Relaxed point defects in Ba2DyBiO6 (C2/m)

Each is one defect in a periodic cell, named by the atoms that it adds and removes. Nearby atoms may have rearranged, and its site needn't be the most stable one. Unless it was free, the lattice is the bulk crystal's, which may come from another functional.

One O vacancy (Ba12Bi6Dy6O35, charge +2), loosely relaxed in r2SCAN:
59
Lattice="10.5087 0 0.0009 5.2543 -9.1036 0.0004 -3.4418 0 -9.9497" pbc="T T T"
Dy 7.116 -6.066 -9.94
O 9.156 -6.346 -8.974
O 3.738 -3.078 -8.854
O 3.648 -9.042 -8.814
Ba 3.701 -6.024 -8.699
O 1.118 -4.863 -8.729
Ba 8.773 -2.915 -8.692
Ba 3.454 -0.092 -8.688
O 6.273 -7.612 -8.584
O 6.381 -4.45 -8.574
O 0.958 -1.549 -8.552
O 6.234 -1.387 -8.499
Bi 5.281 -9.095 -7.456
Bi 10.477 -5.991 -7.417
Bi 5.311 -2.996 -7.448
O 9.728 -7.685 -6.482
O 4.385 -4.56 -6.369
O 9.449 -4.544 -6.445
O 4.343 -7.613 -6.316
O 4.222 -1.609 -6.312
O -0.956 -1.461 -6.316
O 1.629 -6.164 -6.194
Ba 6.946 -6.043 -6.169
Ba 1.832 -2.975 -6.19
O 6.885 -9.098 -6.087
Ba 7.081 -0.041 -6.091
O 6.854 -2.952 -6.025
Dy 8.795 -9.1 -4.967
Dy 3.532 -6.064 -4.989
Dy 8.781 -3.015 -4.937
O 5.436 -6.119 -3.862
O 10.733 -3.078 -3.92
O 5.46 -0.07 -3.864
Ba 5.291 -9.085 -3.782
Ba 5.268 -3.005 -3.72
O 13.223 -7.615 -3.623
O 8.029 -7.544 -3.586
Ba 10.534 -6.078 -3.647
O 8.024 -4.613 -3.628
O 2.779 -4.488 -3.649
O 2.722 -1.512 -3.582
O 8.07 -1.46 -3.526
Bi 7.026 -6.063 -2.474
Bi 1.768 -3.037 -2.506
Bi 12.277 -9.086 -2.443
O 11.189 -7.61 -1.423
Ba 3.526 -6.014 -1.381
O 6.05 -4.524 -1.435
O 11.317 -4.536 -1.391
O 0.694 -1.584 -1.38
Ba 8.796 -9.085 -1.26
O 6.004 -7.478 -1.268
Ba 8.727 -3.094 -1.261
O 6.04 -1.458 -1.301
O 8.617 -6.008 -1.078
O 3.302 -2.997 -1.072
O 13.808 -8.933 -0.984
Dy 0.027 -0.084 -0.111
Dy 5.246 -3.06 -0.009

One O vacancy (Ba12Bi6Dy6O35, charge +1, atomic moments summing to 0.9 μB), loosely relaxed in r2SCAN:
59
Lattice="10.5087 0 0.0009 5.2543 -9.1036 0.0004 -3.4418 0 -9.9497" pbc="T T T"
O 9.043 -6.171 -8.996
O 3.675 -9.054 -8.853
O 3.774 -3.037 -8.898
Ba 3.673 -6.006 -8.689
Ba 8.823 -3.03 -8.678
Ba 3.462 -0.051 -8.664
O 6.266 -7.595 -8.57
O 1.166 -4.649 -8.632
O 6.365 -4.433 -8.597
O 1.016 -1.488 -8.571
O 6.237 -1.355 -8.457
Bi 5.275 -9.096 -7.46
Bi 10.573 -6.109 -7.476
Bi 5.313 -2.991 -7.457
O 9.534 -4.603 -6.464
O 4.266 -7.634 -6.352
O 4.371 -4.551 -6.388
O -0.964 -1.488 -6.353
O 9.505 -7.603 -6.346
O 4.205 -1.616 -6.322
Ba 7.037 -6.07 -6.219
Ba 1.805 -3.067 -6.249
Ba 7.102 -0.044 -6.102
O 6.839 -9.086 -6.049
O 1.615 -6.062 -5.986
O 6.866 -2.958 -6.037
Dy 3.558 -6.062 -4.977
Dy 8.815 -3.07 -4.98
Dy 3.522 -0.021 -4.952
O 10.762 -3.089 -3.953
O 5.493 -6.167 -3.91
O 5.492 -0.084 -3.907
Ba 5.294 -9.098 -3.774
Ba 10.527 -6.106 -3.718
Ba 5.284 -3.013 -3.74
O 13.286 -7.627 -3.589
O 8.041 -4.634 -3.638
O 2.862 -4.488 -3.585
O 8.093 -1.472 -3.555
O 8.038 -7.6 -3.502
O 2.742 -1.522 -3.531
Bi 12.289 -9.089 -2.457
Bi 7.013 -6.074 -2.476
Bi 1.769 -3.051 -2.504
O 6.012 -4.516 -1.476
O 11.172 -7.619 -1.449
O 11.274 -4.537 -1.431
O 0.657 -1.589 -1.407
O 6.041 -1.46 -1.351
O 5.956 -7.464 -1.253
Ba 3.501 -6.014 -1.337
Ba 8.729 -3.101 -1.288
Ba 8.799 -9.101 -1.246
O 13.787 -8.949 -0.956
O 8.557 -5.989 -1.05
O 3.273 -2.989 -1.031
Dy 0.026 -0.095 -0.096
Dy 10.529 -6.066 -0.02
Dy 5.255 -3.041 -0.022

One Ba vacancy (Ba11Bi6Dy6O36, charge -2), loosely relaxed in r2SCAN:
59
Lattice="10.5087 0 0.0009 5.2543 -9.1036 0.0004 -3.4418 0 -9.9497" pbc="T T T"
Dy 7.066 -6.075 -9.946
Dy 1.813 -3.032 -9.946
Dy 7.079 -0.001 -9.87
O -1.422 -0.005 -8.96
O 9.009 -6.002 -8.908
O 3.755 -3.113 -8.91
O 11.545 -7.418 -8.708
Ba 3.545 -6.069 -8.666
Ba 8.799 -3.041 -8.665
O 6.285 -1.685 -8.709
Ba 3.574 0 -8.692
O 6.385 -7.656 -8.577
O 1.136 -1.446 -8.58
O 6.294 -4.57 -8.533
O 1.032 -4.531 -8.533
Bi 10.55 -6.063 -7.454
Bi 5.295 -3.044 -7.454
Bi 0.056 0 -7.464
O 4.433 -7.526 -6.407
O 9.448 -7.504 -6.407
O 9.489 -4.581 -6.372
O 4.238 -4.529 -6.373
O -0.817 -1.584 -6.411
O 4.187 -1.606 -6.408
Ba 7.018 -6.079 -6.237
Ba 1.763 -3.026 -6.238
O 6.863 -9.102 -6.016
O 1.548 -5.914 -6.007
O 6.801 -3.185 -6.006
Dy 3.489 -6.13 -5.003
Dy 8.744 -2.976 -5.003
Dy 3.612 -0.002 -5.02
O 5.472 -6.059 -3.935
O 10.727 -3.058 -3.935
O 5.396 -0.006 -3.769
Ba 10.523 -6.065 -3.743
Ba 5.267 -3.042 -3.742
Ba 0.028 -0.003 -3.73
O 8.055 -7.55 -3.597
O 8.061 -4.583 -3.565
O 2.816 -4.518 -3.566
O 2.792 -1.552 -3.599
O 13.353 -7.583 -3.48
O 8.108 -1.518 -3.483
Bi 7.014 -6.076 -2.499
Bi 1.76 -3.03 -2.5
Bi 7.046 -0.003 -2.497
O 5.995 -7.582 -1.425
O 11.28 -7.614 -1.38
O 5.964 -4.602 -1.409
O 11.228 -4.509 -1.409
O 0.733 -1.529 -1.424
O 6.034 -1.5 -1.382
Ba 3.548 -0.003 -1.294
Ba 3.521 -6.097 -1.228
Ba 8.775 -3.009 -1.231
O 13.818 -9.102 -1.018
O 8.537 -6.09 -1.039
O 3.283 -3.006 -1.039

One Dy vacancy (Ba12Bi6Dy5O36, charge -3), loosely relaxed in r2SCAN:
59
Lattice="10.5087 0 0.0009 5.2543 -9.1036 0.0004 -3.4418 0 -9.9497" pbc="T T T"
O 9.032 -6.064 -8.956
O 3.779 -3.042 -8.958
Ba 9.035 -9.101 -8.769
Ba 3.431 -6.281 -8.787
Ba 8.689 -2.82 -8.797
O -1.417 0 -8.814
O 6.428 -7.617 -8.479
O 11.511 -7.507 -8.515
O 1.116 -4.561 -8.517
O 6.372 -4.536 -8.521
O 6.251 -1.597 -8.512
O 1.18 -1.479 -8.481
Bi 10.53 -6.037 -7.468
Bi 5.272 -3.069 -7.463
Bi 5.351 -9.102 -7.421
Ba 12.335 -9.1 -6.485
O 4.256 -7.596 -6.39
O 9.451 -7.526 -6.384
O 9.466 -4.578 -6.405
O 4.214 -4.532 -6.408
O 4.191 -1.58 -6.383
O -0.994 -1.511 -6.395
Ba 7.039 -6.067 -6.251
Ba 1.788 -3.036 -6.254
O 1.536 -6.021 -5.964
O 6.793 -3.079 -5.967
O 6.758 -9.101 -5.872
Dy 3.532 -6.091 -4.977
Dy 8.788 -3.012 -4.976
Dy 3.534 0.001 -4.975
O 5.566 -0.002 -4.082
O 5.526 -6.023 -3.984
O 10.784 -3.081 -3.988
Ba 10.531 -6.064 -3.694
Ba 5.281 -3.035 -3.699
O 13.315 -7.592 -3.558
O 8.131 -7.52 -3.571
O 2.872 -1.577 -3.569
O 8.066 -1.505 -3.563
O 8.106 -4.568 -3.542
O 2.855 -4.527 -3.546
Ba -0.011 -0.003 -3.472
Bi 7.05 -6.033 -2.489
Bi 1.793 -3.066 -2.487
Bi 6.97 0 -2.529
O 11.139 -7.623 -1.474
O 5.892 -1.487 -1.475
O 6.071 -7.507 -1.441
O 5.945 -4.57 -1.431
O 11.204 -4.538 -1.435
O 0.811 -1.596 -1.439
Ba 3.629 -6.286 -1.15
Ba 8.885 -2.82 -1.162
Ba 3.286 -0.001 -1.19
O 13.74 -9.102 -1.14
O 8.539 -6.06 -0.991
O 3.287 -3.037 -0.995
Dy 10.51 -6.076 -0.003
Dy 5.253 -3.026 -0.002

One Dy vacancy (Ba12Bi6Dy5O36, charge -2, atomic moments summing to 0.9 μB), relaxed in r2SCAN:
59
Lattice="10.5087 0 0.0009 5.2543 -9.1036 0.0004 -3.4418 0 -9.9497" pbc="T T T"
O 3.775 -3.044 -8.951
O 9.028 -6.065 -8.949
Ba 3.442 -6.281 -8.793
Ba 8.695 -2.824 -8.788
O -1.424 0.001 -8.812
Ba 3.746 -0.003 -8.763
O 6.407 -7.615 -8.489
O 11.509 -7.502 -8.53
O 1.116 -4.583 -8.524
O 6.376 -4.515 -8.526
O 6.246 -1.597 -8.53
O 1.163 -1.485 -8.489
Bi 10.518 -6.037 -7.457
Bi 5.265 -3.065 -7.455
Bi 0.1 -0.002 -7.415
Ba 7.073 -0.001 -6.471
O 4.25 -7.604 -6.396
O 9.453 -7.532 -6.39
O 9.477 -4.572 -6.397
O 4.226 -4.537 -6.404
O 4.193 -1.575 -6.386
O -0.997 -1.506 -6.395
Ba 7.043 -6.057 -6.246
Ba 1.791 -3.044 -6.248
O 1.541 -6.04 -5.979
O 6.797 -3.061 -5.975
O 6.762 -9.101 -5.878
Dy 3.534 -6.091 -4.978
Dy 8.786 -3.012 -4.974
Dy 3.533 0.001 -4.976
O 5.559 -0.002 -4.075
O 5.524 -6.04 -3.977
O 10.78 -3.063 -3.973
Ba 10.53 -6.058 -3.704
Ba 5.277 -3.046 -3.706
O 13.318 -7.596 -3.557
O 8.128 -7.526 -3.567
O 2.844 -4.531 -3.555
O 2.868 -1.57 -3.562
O 8.072 -1.498 -3.556
Ba 5.248 -9.1 -3.481
O 8.094 -4.564 -3.547
Bi 12.22 -9.099 -2.538
Bi 7.056 -6.037 -2.497
Bi 1.804 -3.066 -2.495
O 11.156 -7.618 -1.464
O 5.914 -1.488 -1.464
O 6.076 -7.506 -1.423
O 5.944 -4.588 -1.425
O 11.205 -4.519 -1.428
O 0.812 -1.6 -1.424
Ba 8.572 -9.099 -1.189
Ba 3.626 -6.28 -1.165
Ba 8.879 -2.82 -1.16
O 8.489 0.001 -1.14
O 8.545 -6.058 -1.001
O 3.293 -3.036 -1.003
Dy 10.508 -6.07 -0.002
Dy 5.254 -3.032 -0.002

One Bi vacancy (Ba12Bi5Dy6O36, charge -5), loosely relaxed in r2SCAN:
59
Lattice="10.5087 0 0.0009 5.2543 -9.1036 0.0004 -3.4418 0 -9.9497" pbc="T T T"
O 3.815 -9.073 -8.965
O 8.787 -6.07 -8.968
O 3.813 -3.078 -8.964
O 11.605 -7.651 -8.733
O 1.092 -4.482 -8.735
Ba 9.009 -8.729 -8.545
O 6.366 -7.65 -8.544
Ba 3.21 -6.07 -8.527
O 6.369 -4.485 -8.543
Ba 9.007 -3.41 -8.537
O 6.337 -1.568 -8.541
O 1.095 -1.46 -8.54
Bi 5.301 -9.102 -7.463
Bi 5.3 -3.035 -7.463
Ba 12.102 -8.72 -6.388
O 4.231 -7.65 -6.387
Ba 7.398 -6.065 -6.398
O 4.233 -4.487 -6.385
Ba 1.588 -3.413 -6.385
O 4.259 -1.57 -6.384
O -0.984 -1.466 -6.382
O 9.512 -7.657 -6.192
O 9.509 -4.483 -6.192
O 6.791 -9.051 -5.963
O 6.789 -3.073 -5.962
O 1.811 -6.066 -5.949
Dy 8.76 -2.971 -4.961
Dy 3.505 -0.063 -4.958
Dy 3.631 -6.067 -4.913
O 5.7 -6.073 -4.087
Ba 10.494 -6.066 -4.145
O 10.807 -3.011 -3.996
O 5.555 -0.031 -3.998
Ba 5.275 -3.026 -3.74
Ba 0.023 -0.006 -3.741
O 8.128 -7.597 -3.463
O 13.423 -7.629 -3.51
O 2.917 -4.508 -3.506
O 8.122 -4.537 -3.465
O 2.864 -1.569 -3.454
O 8.125 -1.462 -3.454
Bi 12.277 -9.059 -2.487
Bi 7.023 -6.068 -2.488
Bi 1.767 -3.078 -2.487
O 5.924 -7.599 -1.51
O 11.129 -7.626 -1.472
O 5.917 -4.539 -1.511
O 11.132 -4.51 -1.465
O 0.663 -1.571 -1.522
O 5.923 -1.462 -1.521
Ba 8.768 -3.029 -1.236
Ba 3.516 -0.005 -1.236
O 3.234 -3 -0.976
O 8.491 -0.022 -0.978
O 8.344 -6.063 -0.888
Ba 3.546 -6.07 -0.819
Dy 10.413 -6.069 -0.063
Dy 5.284 -2.969 -0.015
Dy 0.03 -0.062 -0.014

One Bi vacancy (Ba12Bi5Dy6O36, charge -4, atomic moments summing to 1 μB), loosely relaxed in r2SCAN:
59
Lattice="10.5087 0 0.0009 5.2543 -9.1036 0.0004 -3.4418 0 -9.9497" pbc="T T T"
O 3.802 -9.068 -8.953
O 3.801 -3.082 -8.954
O 8.801 -6.069 -8.933
O 11.582 -7.642 -8.731
O 1.066 -4.498 -8.728
Ba 8.985 -8.771 -8.556
Ba 8.983 -3.367 -8.556
O 6.363 -7.651 -8.549
Ba 3.245 -6.07 -8.546
O 6.368 -4.482 -8.546
O 6.327 -1.556 -8.541
O 1.087 -1.471 -8.54
Bi 5.303 -9.101 -7.463
Bi 5.3 -3.035 -7.463
Ba 12.123 -8.763 -6.368
O 4.232 -7.652 -6.382
Ba 7.358 -6.068 -6.387
O 4.237 -4.487 -6.38
Ba 1.615 -3.368 -6.366
O 4.265 -1.561 -6.384
O -0.976 -1.476 -6.382
O 9.536 -7.638 -6.196
O 9.531 -4.495 -6.194
O 6.801 -9.048 -5.971
O 1.802 -6.065 -5.989
O 6.8 -3.075 -5.972
Dy 8.759 -2.973 -4.953
Dy 3.506 -0.057 -4.955
Dy 3.628 -6.068 -4.921
O 5.677 -6.074 -4.081
Ba 10.512 -6.065 -4.105
O 10.804 -3.018 -3.989
O 5.55 -0.022 -3.99
Ba 5.275 -3.022 -3.735
Ba 0.018 -0.009 -3.734
O 8.125 -7.583 -3.474
O 13.397 -7.627 -3.527
O 8.117 -4.55 -3.476
O 2.893 -4.509 -3.525
O 2.862 -1.561 -3.468
O 8.123 -1.469 -3.465
Bi 12.278 -9.069 -2.488
Bi 7.021 -6.068 -2.487
Bi 1.768 -3.068 -2.488
O 5.93 -7.589 -1.5
O 11.154 -7.626 -1.451
O 5.922 -4.551 -1.502
O 0.666 -1.567 -1.511
O 5.926 -1.469 -1.506
O 11.158 -4.511 -1.448
Ba 8.77 -3.024 -1.24
Ba 3.514 -0.01 -1.239
O 3.238 -3.009 -0.984
O 8.492 -0.016 -0.984
Ba 3.54 -6.071 -0.865
O 8.37 -6.062 -0.896
Dy 10.417 -6.068 -0.052
Dy 5.284 -2.975 -0.02
Dy 0.03 -0.06 -0.023

One interstitial O atom (Ba12Bi6Dy6O37, charge -2), loosely relaxed in r2SCAN:
61
Lattice="10.5087 0 0.0009 5.2543 -9.1036 0.0004 -3.4418 0 -9.9497" pbc="T T T"
Dy 1.776 -9.019 -9.932
Dy 1.681 -3.229 -9.77
O 1.426 -5.444 -9.356
O 8.997 -5.979 -8.954
O 3.738 -9.032 -8.896
O 3.685 -3.124 -8.819
O 1.14 -1.223 -8.767
Ba 8.849 -9.005 -8.671
Ba 8.679 -2.968 -8.703
O 6.227 -1.576 -8.663
Ba 3.712 -6.109 -8.62
O 6.289 -4.509 -8.55
O 6.314 -7.512 -8.493
O 11.37 -7.802 -8.366
O 0.472 -3.721 -7.946
Bi 10.649 -5.871 -7.623
Bi 5.319 -9.096 -7.482
Bi 5.281 -3.007 -7.463
O 4.296 -1.491 -6.379
O -1.015 -1.42 -6.377
O 4.307 -7.621 -6.342
O 9.557 -7.483 -6.348
O 4.356 -4.474 -6.282
Ba 12.254 -9.048 -6.23
Ba 7.096 -6.061 -6.22
O 9.387 -4.781 -6.176
O 1.665 -5.959 -6.145
Ba 1.9 -2.927 -6.083
O 6.849 -2.933 -6.063
O 1.585 -0.015 -6.016
Dy 8.801 -9.01 -4.995
Dy 3.533 -6.055 -4.987
Dy 8.797 -3.034 -5.015
O 5.458 -6.079 -3.919
Ba 10.487 -6.028 -3.871
O 10.729 -2.942 -3.939
O 5.457 -0.026 -3.923
Ba 5.247 -9.083 -3.722
O 13.223 -7.657 -3.684
Ba 5.284 -2.994 -3.695
O 8.042 -7.503 -3.582
O 8.071 -4.584 -3.595
O 2.741 -4.474 -3.625
O 2.796 -1.513 -3.551
O 8.041 -1.49 -3.561
Bi 7.003 -6.028 -2.479
Bi 1.731 -3 -2.474
Bi 6.988 -0.011 -2.484
O 6.091 -4.382 -1.571
O 5.977 -7.564 -1.466
O 11.162 -4.485 -1.457
O 11.226 -7.604 -1.414
Ba 3.435 -6.089 -1.392
O 0.724 -1.516 -1.375
O 5.992 -1.496 -1.385
Ba 8.642 -3.004 -1.249
Ba 3.543 -0.042 -1.227
O 13.807 -9.027 -1.086
O 8.525 -6.061 -1.022
O 3.255 -3.059 -1.033
Dy 10.504 -6.038 -0.033

One interstitial O atom (Ba12Bi6Dy6O37, charge -1, atomic moments summing to 0.9 μB), loosely relaxed in r2SCAN:
61
Lattice="10.5087 0 0.0009 5.2543 -9.1036 0.0004 -3.4418 0 -9.9497" pbc="T T T"
Dy 1.782 -9.038 -9.938
Dy 1.738 -3.125 -9.858
O 1.362 -5.298 -9.255
O 3.74 -9.044 -8.896
O 9.006 -6.001 -8.933
O 3.698 -3.103 -8.836
Ba 8.838 -9.042 -8.694
Ba 8.675 -2.974 -8.729
O 1.146 -1.244 -8.735
Ba 3.704 -6.109 -8.629
O 6.294 -4.509 -8.552
O 6.238 -1.567 -8.646
O 6.297 -7.51 -8.495
O 11.404 -7.753 -8.4
O 0.539 -3.829 -8.061
Bi 5.315 -9.091 -7.48
Bi 10.576 -5.978 -7.532
Bi 5.282 -3.012 -7.465
O -0.969 -1.489 -6.424
O 4.286 -1.503 -6.378
O 4.281 -7.639 -6.336
O 9.543 -7.501 -6.346
O 4.348 -4.487 -6.297
Ba 12.271 -9.08 -6.231
Ba 7.061 -6.052 -6.209
O 9.41 -4.753 -6.208
O 1.64 -5.954 -6.139
Ba 1.892 -2.933 -6.093
O 6.849 -2.943 -6.064
O 1.577 -0.006 -6.014
Dy 8.788 -9.035 -4.98
Dy 3.525 -6.056 -4.986
Dy 8.791 -3.029 -5.006
O 5.451 -6.08 -3.912
O 10.726 -2.956 -3.933
O 5.457 -0.017 -3.922
Ba 10.49 -6.03 -3.812
Ba 5.251 -9.071 -3.715
O 13.222 -7.636 -3.666
Ba 5.279 -2.995 -3.715
O 8.017 -7.528 -3.564
O 8.069 -4.589 -3.603
O 2.737 -4.483 -3.619
O 2.795 -1.525 -3.571
O 8.04 -1.474 -3.582
Bi 7.005 -6.024 -2.481
Bi 1.738 -2.996 -2.483
Bi 6.992 -0.001 -2.491
O 6.083 -4.394 -1.562
O 11.236 -7.599 -1.409
O 5.948 -7.49 -1.391
Ba 3.428 -6.077 -1.382
O 11.191 -4.479 -1.429
O 0.739 -1.501 -1.388
O 6.001 -1.485 -1.383
Ba 8.671 -3.008 -1.257
Ba 3.539 -0.022 -1.233
O 13.812 -9.036 -1.092
O 8.537 -6.056 -1.034
O 3.269 -3.037 -1.049
Dy 10.501 -6.043 -0.023

One interstitial O atom (Ba12Bi6Dy6O37, charge -3, atomic moments summing to 1 μB), loosely relaxed in r2SCAN:
61
Lattice="10.5087 0 0.0009 5.2543 -9.1036 0.0004 -3.4418 0 -9.9497" pbc="T T T"
Dy 1.785 -9.044 -9.943
Dy 1.695 -3.196 -9.789
O 1.484 -5.383 -9.429
O 8.97 -6.017 -9.062
O 3.766 -9.073 -8.926
O 3.696 -3.153 -8.822
O 1.209 -1.15 -8.794
Ba 8.677 -3.006 -8.673
O 6.227 -1.605 -8.678
Ba 8.88 -8.948 -8.64
Ba 3.678 -6.129 -8.59
O 6.303 -7.49 -8.466
O 6.301 -4.522 -8.526
O 11.472 -7.843 -8.386
O 0.502 -3.609 -7.975
Bi 10.67 -5.834 -7.647
Bi 5.281 -3.015 -7.462
Bi 0.074 -0.002 -7.487
O 4.278 -1.502 -6.391
O -1.04 -1.406 -6.383
O 4.3 -7.637 -6.339
O 9.495 -7.538 -6.314
O 4.372 -4.477 -6.262
Ba 12.248 -9.027 -6.233
Ba 7.109 -6.074 -6.224
O 9.298 -4.709 -6.19
Ba 1.915 -2.959 -6.085
O 1.701 -5.928 -6.048
O 6.825 -2.887 -6.039
O 1.562 -0.043 -5.987
Dy 8.786 -9.034 -4.976
Dy 3.549 -6.065 -4.965
Dy 8.787 -3.02 -5.004
O 10.751 -2.956 -3.972
O 5.492 -6.089 -3.931
Ba 10.475 -6.031 -3.916
O 5.469 -0.052 -3.938
Ba 5.244 -9.096 -3.724
O 13.245 -7.67 -3.661
Ba 5.275 -2.981 -3.71
O 8.054 -7.517 -3.556
O 8.106 -4.582 -3.57
O 2.784 -4.484 -3.578
O 2.8 -1.533 -3.53
O 8.057 -1.486 -3.523
Bi 7.004 -6.023 -2.471
Bi 1.723 -3.015 -2.471
Bi 6.977 -0.01 -2.476
O 6.104 -4.333 -1.627
O 5.958 -7.577 -1.48
O 11.168 -7.607 -1.455
O 11.112 -4.493 -1.491
Ba 3.441 -6.095 -1.363
O 0.684 -1.534 -1.412
O 5.974 -1.496 -1.396
Ba 8.634 -3.01 -1.239
Ba 3.544 -0.044 -1.232
O 13.78 -9.013 -1.059
O 8.48 -6.071 -0.984
O 3.224 -3.042 -1.004
Dy 10.481 -6.044 -0.043

One interstitial Ba atom (Ba13Bi6Dy6O36, charge +2), loosely relaxed in r2SCAN:
61
Lattice="10.5087 0 0.0009 5.2543 -9.1036 0.0004 -3.4418 0 -9.9497" pbc="T T T"
Dy 1.817 -3.094 -9.933
O 9.107 -6.413 -8.993
Ba 3.711 -0.288 -8.994
O 6.076 -7.749 -8.9
O 3.765 -3.22 -8.911
O 6.162 -1.578 -8.775
O -1.596 -0.29 -8.787
Ba 3.689 -6.059 -8.725
Ba 8.802 -3.095 -8.719
O 1.314 -7.436 -8.619
O 0.786 -4.436 -8.576
O 1.138 -1.465 -8.647
O 6.398 -4.66 -8.351
Bi 10.656 -6.082 -7.522
Bi 5.288 -2.999 -7.519
Bi 0.021 -0.105 -7.523
Ba 7.662 -7.067 -7.09
O 4.228 -1.515 -6.501
O 9.973 -7.748 -6.363
O 4.45 -7.596 -6.38
O -0.818 -1.601 -6.356
O 9.28 -4.846 -6.345
Ba 7.075 -0.017 -6.264
O 4.255 -4.382 -6.249
Ba 1.842 -2.992 -6.24
O 1.639 -5.827 -6.117
O 6.859 -2.709 -6.088
O 1.642 -0.153 -6.135
Ba 6.511 -5.106 -5.438
Dy 3.438 -6.082 -4.981
Dy 8.858 -2.984 -4.969
Dy 3.594 -0.066 -4.967
O 7.99 -7.314 -3.901
O 10.689 -3.245 -3.866
O 13.012 -7.611 -3.811
Ba 10.517 -6.074 -3.819
O 5.393 -0.237 -3.804
Ba 5.344 -9.063 -3.749
O 2.647 -1.525 -3.68
O 5.232 -6.227 -3.57
O 2.798 -4.508 -3.573
O 8.191 -1.381 -3.643
Ba 5.138 -2.888 -3.459
O 7.754 -4.33 -3.45
Bi 1.763 -3.038 -2.502
Bi 7.061 -0.002 -2.545
Bi 7.037 -6.08 -2.414
O 11.22 -7.659 -1.489
O 0.716 -1.579 -1.451
O 6.433 -7.726 -1.333
Ba 3.511 -6.066 -1.302
Ba 8.807 -3.014 -1.319
O 6.267 -1.555 -1.33
O 13.945 -8.883 -1.23
O 8.709 -5.87 -1.215
O 5.942 -4.768 -1.218
O 11.456 -4.496 -1.243
O 3.432 -2.868 -1.217
Ba 3.547 -0.056 -1.211
Dy 10.543 -6.083 -0.141
Dy 5.313 -9.094 -0.05

One interstitial Dy atom (Ba12Bi6Dy7O36, charge +3), loosely relaxed in r2SCAN:
61
Lattice="10.5087 0 0.0009 5.2543 -9.1036 0.0004 -3.4418 0 -9.9497" pbc="T T T"
Dy 9.203 -4.43 -9.406
O 9.033 -6.478 -8.984
O 3.737 -8.938 -8.857
O 0.831 -4.776 -8.895
O 3.71 -3.323 -8.832
Ba 3.503 -6.139 -8.718
O 6.783 -4.296 -8.71
Ba 3.526 -0.073 -8.705
O 5.979 -1.419 -8.644
O 6.184 -7.485 -8.506
O 1.003 -1.47 -8.522
O 11.674 -7.62 -8.406
Ba 8.415 -2.119 -8.149
Bi 5.291 -3.051 -7.487
Bi 5.342 -9.007 -7.404
Bi 10.596 -6.162 -7.427
O 9.402 -4.459 -6.868
O 4.641 -4.675 -6.378
O 4.186 -7.652 -6.322
O 4.153 -1.686 -6.344
O 9.687 -7.515 -6.161
Ba 7.057 -6.074 -6.219
Ba 1.739 -2.982 -6.203
O 6.912 -8.907 -6.065
O 1.602 -5.757 -6.085
O 6.892 -2.726 -6.107
O -0.774 -1.4 -6.118
Ba 12.227 -8.981 -6.02
Dy 3.537 -6.036 -5.024
Dy 8.787 -3.051 -4.924
Dy 3.506 -0.044 -4.944
O 5.406 -0.24 -3.86
O 5.379 -6.292 -3.848
O 7.876 -4.666 -3.828
O 10.653 -3.326 -3.815
Ba 5.315 -3.037 -3.778
Ba 0.008 -0.007 -3.761
O 13.044 -7.599 -3.711
Ba 10.512 -6.153 -3.675
O 2.91 -4.422 -3.61
O 2.573 -1.514 -3.577
O 8.091 -7.583 -3.516
O 8.069 -1.518 -3.542
Bi 7.011 -6.081 -2.538
Bi 1.743 -3.082 -2.493
Bi 6.972 -0.044 -2.489
Ba 3.674 -6.228 -1.584
O 5.95 -4.57 -1.51
O 11.048 -7.769 -1.434
O 11.587 -4.799 -1.358
O 6.108 -7.559 -1.332
O 0.674 -1.699 -1.278
O 6.137 -1.545 -1.286
Ba 3.423 -0.102 -1.265
O 13.827 -8.924 -1.159
Ba 8.724 -3.047 -1.223
O 8.542 -5.851 -1.127
O 3.201 -3.041 -0.914
Dy 15.683 -9.037 -0.073
Dy 10.342 -6.239 -0.088
Dy 5.269 -3.064 -0.019

One interstitial Dy atom (Ba12Bi6Dy7O36, charge +2, atomic moments summing to 1 μB), loosely relaxed in r2SCAN:
61
Lattice="10.5087 0 0.0009 5.2543 -9.1036 0.0004 -3.4418 0 -9.9497" pbc="T T T"
Dy 9.17 -4.424 -9.454
O 9.073 -6.494 -9.012
O 3.743 -8.975 -8.862
O 0.818 -4.738 -8.867
O 3.622 -3.322 -8.861
O 6.995 -4.359 -8.844
Ba 3.505 -6.118 -8.695
Ba 3.538 -0.074 -8.708
O 5.993 -1.311 -8.637
O 6.131 -7.444 -8.494
O 1.026 -1.435 -8.536
O 11.715 -7.569 -8.421
Ba 8.373 -2.167 -8.108
Bi 5.249 -3.036 -7.458
Bi 5.332 -9.009 -7.404
Bi 10.591 -6.154 -7.434
O 9.401 -4.48 -6.824
O 4.131 -7.702 -6.312
O 4.601 -4.735 -6.312
O 4.074 -1.651 -6.324
O 9.697 -7.53 -6.176
Ba 7.045 -6.03 -6.248
Ba 1.738 -3.005 -6.228
O 6.896 -8.831 -6.061
O 1.587 -5.765 -6.069
O -0.707 -1.434 -6.109
Ba 12.19 -8.979 -6.048
O 6.935 -2.655 -6.009
Dy 3.525 -6.061 -5.01
Dy 8.796 -3.048 -4.906
Dy 3.49 -0.03 -4.944
O 5.404 -0.264 -3.863
O 5.38 -6.342 -3.836
O 7.857 -4.666 -3.83
O 10.663 -3.365 -3.814
Ba 5.318 -3.042 -3.799
Ba 0.01 -0.015 -3.76
O 13.012 -7.606 -3.698
Ba 10.51 -6.162 -3.69
O 2.94 -4.404 -3.628
O 2.529 -1.488 -3.585
O 8.123 -7.567 -3.489
O 8.122 -1.513 -3.499
Bi 7.015 -6.077 -2.533
Bi 1.745 -3.089 -2.509
Bi 6.972 -0.058 -2.486
Ba 3.693 -6.24 -1.582
O 5.917 -4.575 -1.531
O 11.027 -7.811 -1.433
O 11.659 -4.878 -1.434
O 6.149 -7.559 -1.321
O 0.655 -1.71 -1.293
O 6.153 -1.563 -1.294
Ba 3.411 -0.118 -1.26
O 13.836 -8.902 -1.165
Ba 8.717 -3.033 -1.163
O 8.545 -5.8 -1.122
O 3.188 -3.006 -0.939
Dy 15.695 -9.035 -0.063
Dy 10.351 -6.255 -0.1
Dy 5.246 -3.062 -0.029
